Relaxed crystal structures

TaMo7 (Immm), relaxed in r2SCAN:
{"group": "Immm", "cell": {"a": 3.166, "b": 4.478, "c": 17.948}, "sites": [["Ta", "2a", 0, 0, 0], ["Mo", "2c", 0.5, 0.5, 0], ["Mo", "4i", 0, 0, 0.2496], ["Mo", "4j", 0.5, 0, 0.1279], ["Mo", "4j", 0.5, 0, 0.3746]]}

Ta6Mo (C2/m), relaxed in r2SCAN:
{"group": "C2/m", "cell": {"a": 10.386, "b": 3.256, "c": 7.377, "beta": 98.33}, "sites": [["Ta", "4i", 0.1428, 0, 0.4348], ["Ta", "4i", 0.2951, 0, 0.8604], ["Ta", "4i", 0.4282, 0, 0.2766], ["Mo", "2a", 0, 0, 0]]}

Ta8Mo (I4/mmm), relaxed in r2SCAN:
{"group": "I4/mmm", "cell": {"a": 9.876, "c": 3.266}, "sites": [["Ta", "8h", 0.3374, 0.3374, 0], ["Ta", "8i", 0.3349, 0, 0], ["Mo", "2a", 0, 0, 0]]}

Ta2Mo2C3 (C2/m), relaxed in r2SCAN:
{"group": "C2/m", "cell": {"a": 10.273, "b": 3.096, "c": 5.354, "beta": 101.64}, "sites": [["Ta", "4i", 0.3775, 0, 0.1288], ["Mo", "4i", 0.1371, 0, 0.3688], ["C", "2a", 0, 0, 0], ["C", "4i", 0.2514, 0, 0.7561]]}
